Trigonal Ta4HfSSe9 from first principles

This crystal was modelled from Ta4MoSSe9 (R3m; itself a constructed crystal) by replacing Mo by Hf.

Method
We optimised the atoms and lattice with plane-wave r2SCAN+rVV10, keeping the symmetry. For comparison we relaxed it with rVV10.

Computing times, on virtual CPUs of a shared AMD EPYC server
Method | k-points | One run
r2SCAN+rVV10 | 9×9×9 | 5.4 min on 6 CPUs
rVV10 | 9×9×9 | 5.6 min on 2 CPUs
One run is the wall time to compute the 15-atom cell from scratch, at fixed geometry with those k-points, plus any analysis of its bands, orbitals and charges, which differs between methods.

The formation energy's elemental references include the S8 molecule. The density of states is a broadened average over interpolated bands, and can be 20% or more from the value at the Fermi level itself.

Properties
Formation energy (eV/atom): r2SCAN+rVV10 gives −1.026, rVV10 gives −0.829
Volume per atom (Å³): r2SCAN+rVV10 gives 22.49, rVV10 gives 23.11
Density of states within 0.4 eV of E_F (states/eV per atom): r2SCAN+rVV10 gives 0.55, rVV10 gives 0.61

It has no band gap in r2SCAN+rVV10, and the states at the Fermi level are mainly Ta d.

Structure
The crystal is trigonal (R3m). Its primitive cell in extended XYZ format, in Å:
15
Lattice="-1.7386 -3.0114 0 -3.4772 0 0 1.7386 1.0038 -32.217" pbc="T T T"
S -3.477 -2.008 -21.05
Se -3.477 -2.008 -17.896
Se -3.477 -2.008 -1.65
Se -1.739 -1.004 -30.564
Se -1.739 -1.004 -14.722
Se -1.739 -1.004 -11.417
Se 0 0 -27.42
Se 0 0 -24.115
Se 0 0 -8.225
Se 0 0 -4.803
Hf -1.739 -1.004 -6.511
Ta -3.477 -2.008 -32.214
Ta -3.477 -2.008 -13.069
Ta -1.739 -1.004 -25.764
Ta 0 0 -19.575